Relaxed structures: R-3c Al2O3(0001) on R-3m Bi2Se3(0001)

3 cells of Al2O3(0001) on 4 of Bi2Se3(0001), with [1-100] along [1-210]; the film is strained by +0.9% and +0.9% in the plane and −0.3% along its normal. The learned potential PET-MAD placed the film on the substrate, for up to three pairs of terminations. DFT then relaxed up to 6 Å on each side of the interface, with the rest of the substrate held and the rest of the film rigid, and the same atoms of each slab alone.

The strained slab of R-3c Al2O3(0001) alone (48 Al and 72 O atoms), relaxed in r2SCAN+rVV10:
120
Lattice="8.2951 0 0 -4.1476 7.1838 0 0 0 28.8" pbc="T T F"
Al 3.171 1.679 6.734
Al -0.976 4.074 6.734
Al 3.171 6.468 6.734
O 0.505 0.094 6.863
O 5.877 0.163 6.863
O -1.016 2.386 6.864
O 4.653 2.489 6.863
O 1.73 2.558 6.863
O 3.131 4.78 6.863
O 0.505 4.883 6.862
O -2.418 4.952 6.863
O -1.016 7.175 6.863
Al 0.407 1.679 7.726
Al 4.554 4.074 7.727
Al 0.406 6.468 7.726
Al 5.936 1.679 7.995
Al 1.788 4.074 7.995
Al -2.359 6.468 7.995
O 4.55 0.772 8.999
O 1.697 0.938 9
O 7.415 0.931 8.999
O 0.401 3.167 8.999
O 3.267 3.326 9
O 5.845 3.333 8.999
O 4.55 5.562 8.999
O -0.88 5.72 9
O 1.698 5.728 8.999
Al 3.171 1.679 9.876
Al -0.976 4.074 9.876
Al 3.171 6.468 9.876
Al 0.406 1.679 10.329
Al 4.554 4.073 10.329
Al 0.406 6.468 10.329
O 0.294 0.018 11.174
O 6.048 0.017 11.173
O 3.172 0.212 11.172
O 1.901 2.411 11.173
O 4.441 2.412 11.174
O -0.976 2.607 11.172
O -2.247 4.806 11.173
O 0.294 4.807 11.174
O 3.172 5.002 11.172
Al 5.937 1.678 12.002
Al 1.789 4.073 12.002
Al -2.358 6.468 12.002
Al 3.172 1.678 12.495
Al -0.976 4.073 12.495
Al 3.172 6.467 12.495
O 1.788 0.75 13.325
O 4.667 0.945 13.323
O 7.207 0.946 13.324
O 5.936 3.145 13.325
O 0.52 3.339 13.323
O 3.06 3.34 13.324
O 1.788 5.539 13.325
O -1.088 5.735 13.324
O 4.667 5.734 13.323
Al 0.406 1.678 14.155
Al 4.554 4.073 14.155
Al 0.406 6.467 14.155
Al 5.937 1.678 14.646
Al 1.789 4.073 14.646
Al -2.358 6.467 14.646
O 3.284 0.017 15.477
O 5.824 0.018 15.477
O 0.407 0.212 15.476
O -0.864 2.411 15.477
O 1.676 2.412 15.477
O 4.554 2.607 15.476
O -2.471 4.807 15.477
O 3.284 4.806 15.477
O 0.407 5.002 15.476
Al 3.172 1.678 16.306
Al -0.976 4.073 16.306
Al 3.172 6.468 16.306
Al 0.407 1.678 16.799
Al 4.554 4.073 16.799
Al 0.406 6.467 16.799
O 7.318 0.75 17.629
O 1.902 0.945 17.627
O 4.442 0.946 17.628
O 3.171 3.145 17.629
O 0.294 3.34 17.628
O 6.05 3.339 17.627
O -0.977 5.539 17.629
O 1.902 5.734 17.627
O 4.442 5.735 17.628
Al 5.936 1.678 18.466
Al 1.789 4.073 18.466
Al -2.359 6.467 18.466
Al 3.172 1.678 18.927
Al -0.976 4.073 18.927
Al 3.172 6.467 18.927
O 0.498 0.024 19.799
O 3.077 0.032 19.799
O 5.941 0.189 19.799
O -1.071 2.426 19.799
O 4.646 2.419 19.799
O 1.793 2.583 19.799
O 0.498 4.814 19.799
O 3.077 4.821 19.799
O -2.354 4.978 19.799
Al 0.407 1.679 20.796
Al 4.554 4.073 20.796
Al 0.407 6.468 20.796
Al 5.937 1.678 21.066
Al 1.789 4.073 21.066
Al -2.358 6.468 21.066
O 4.611 0.8 21.932
O 1.691 0.871 21.933
O 7.36 0.97 21.933
O 0.464 3.195 21.932
O 5.839 3.266 21.933
O 3.212 3.365 21.933
O 4.611 5.589 21.932
O 1.691 5.66 21.933
O -0.935 5.76 21.933
Al 3.172 1.679 22.108
Al -0.976 4.074 22.108
Al 3.172 6.468 22.108
